Relaxed point defects in NiPt2 (Pnma)

Each is one defect in a periodic cell, named by the atoms that it adds and removes. Nearby atoms may have rearranged, and its site needn't be the most stable one. Unless it was free, the lattice is the bulk crystal's, which may come from another functional.

One Ni vacancy (Ni15Pt32, net moment 24.2 μB), relaxed in r2SCAN:
47
Lattice="-5.4096 -7.7191 0 5.4096 -7.7191 0 5.4096 0 8.0476" pbc="T T T"
Pt -1.964 -10.615 0.638
Pt 3.446 -10.613 0.638
Pt 3.464 -6.754 0.633
Ni 0.707 -10.618 0.686
Pt -2.029 -6.754 0.675
Ni 0.713 -6.754 0.706
Ni 0.707 -2.89 0.686
Pt -0.565 -12.567 1.888
Pt -0.592 -8.685 1.919
Pt 4.844 -8.661 1.888
Pt -0.592 -4.824 1.919
Pt 2.113 -12.56 2.108
Pt -3.297 -8.667 2.108
Pt 2.123 -8.681 2.088
Pt 2.123 -4.828 2.088
Ni 3.415 -10.62 3.324
Ni -1.992 -6.754 3.327
Ni 3.413 -6.754 3.328
Ni 3.415 -2.889 3.324
Pt 0.722 -10.631 3.367
Pt 0.76 -6.754 3.394
Pt 6.105 -6.754 3.365
Pt 0.722 -2.877 3.367
Ni 1.988 -12.559 4.714
Pt 4.704 -12.556 4.682
Pt -0.705 -8.671 4.682
Ni 2.005 -8.686 4.707
Pt 4.655 -8.675 4.659
Ni 7.397 -8.669 4.714
Ni 2.005 -4.823 4.707
Pt 4.655 -4.833 4.659
Pt 3.283 -10.611 5.92
Pt 8.703 -6.754 5.945
Pt 3.283 -2.897 5.92
Pt 3.29 -6.754 5.985
Pt 5.994 -10.618 6.112
Pt 5.994 -2.89 6.112
Pt 0.587 -6.754 6.188
Pt 5.992 -6.754 6.15
Ni 4.716 -12.557 7.368
Pt 1.966 -8.68 7.421
Ni 4.695 -8.681 7.358
Pt 7.391 -8.696 7.392
Pt 1.966 -4.828 7.421
Ni 4.695 -4.828 7.358
Pt 7.391 -4.813 7.392
Ni 4.716 -0.952 7.368
